Relaxed surfaces of TaAu2 (I4/mmm)

Miller indices refer to the conventional cell with roughly a = 3.4 Å, c = 8.8 Å. A slab's termination, or an adsorbate's site, needn't be the most stable one. Unless it was free, the lattice is the bulk crystal's, which may come from another functional.

A (110) slab (12 Au and 6 Ta atoms), relaxed in r2SCAN with the first 6 atoms held:
18
Lattice="4.8314 0 0 -2.4157 4.444 0 0 0 26.9784" pbc="T T F"
Ta 0 0 12.281
Au 2.416 1.499 12.281
Au 0 2.945 12.281
Ta 2.416 0 14.697
Au 0 1.499 14.697
Au 2.416 2.945 14.697
Au 2.416 1.503 7.219
Au 0 2.941 7.219
Ta 0 0 7.642
Ta 2.416 0 9.615
Au 0 1.524 9.91
Au 2.416 2.92 9.91
Au 2.416 1.524 17.068
Au 0 2.92 17.068
Ta 0 0 17.364
Ta 2.416 0 19.337
Au 0 1.503 19.76
Au 2.416 2.941 19.76

A (001) slab (6 Au and 3 Ta atoms), relaxed in r2SCAN:
9
Lattice="3.4163 0 0 0 3.4163 0 0 0 26.7866" pbc="T T F"
Au 0 0 7.454
Ta 1.708 1.708 8.906
Au 0 0 10.46
Au 1.708 1.708 11.906
Ta 0 0 13.393
Au 1.708 1.708 14.881
Au 0 0 16.327
Ta 1.708 1.708 17.88
Au 0 0 19.333

A (211) slab (40 Au and 20 Ta atoms), relaxed in r2SCAN with the first 26 atoms held:
60
Lattice="5.0582 0 0 -1.864 13.62 0 0 0 29.9573" pbc="T T F"
Au 0.164 0.94 11.967
Au 1.761 7.75 11.967
Ta 2.751 2.255 12.466
Ta -0.71 9.065 12.466
Au 0.28 3.57 12.965
Au 1.877 10.38 12.965
Au 2.914 4.909 13.473
Au -0.547 11.719 13.473
Ta 0.443 6.224 13.972
Ta 2.04 13.034 13.972
Au 1.434 0.729 14.471
Au 3.031 7.539 14.471
Au 4.068 2.067 14.979
Au 0.607 8.878 14.979
Ta 1.597 3.382 15.478
Ta 3.194 10.192 15.478
Au 4.184 4.697 15.976
Au 0.723 11.507 15.976
Au 1.761 6.036 16.484
Au -1.7 12.846 16.484
Ta 2.751 0.541 16.983
Ta -0.71 7.351 16.983
Au 0.28 1.856 17.482
Au 1.877 8.666 17.482
Au 2.914 3.195 17.99
Au -0.547 10.005 17.99
Au 0.416 2.34 7.416
Ta 3.066 3.476 7.998
Au 0.559 4.998 8.112
Ta -0.75 11.039 8.495
Au 1.861 12.221 8.548
Au 3.133 6.225 8.632
Au 1.304 0.029 8.863
Ta 3.818 1.283 9.421
Ta 0.718 7.37 9.393
Au 3.3 8.823 9.618
Au 1.397 2.565 10.078
Au 0.896 10.154 10.346
Au 4.023 3.892 10.523
Ta 1.533 5.232 10.871
Ta 3.431 11.582 10.881
Au 0.84 13.107 11.415
Au 4.144 6.474 11.479
Ta 1.955 11.383 18.625
Ta 0.427 4.304 18.856
Au 3.032 5.736 18.979
Au -0.54 12.718 18.953
Au 0.649 7.072 19.408
Au 3.982 0.553 19.516
Ta 3.311 8.391 19.932
Ta 1.59 1.872 20.081
Au 0.914 9.604 20.662
Au 3.509 10.89 21.131
Ta 1.096 12.253 21.07
Au 4.23 2.757 21.171
Ta -0.638 5.43 21.298
Au 1.807 4.116 21.498
Au -1.259 13.619 21.797
Au 1.937 6.818 21.923
Au -0.657 7.982 22.339
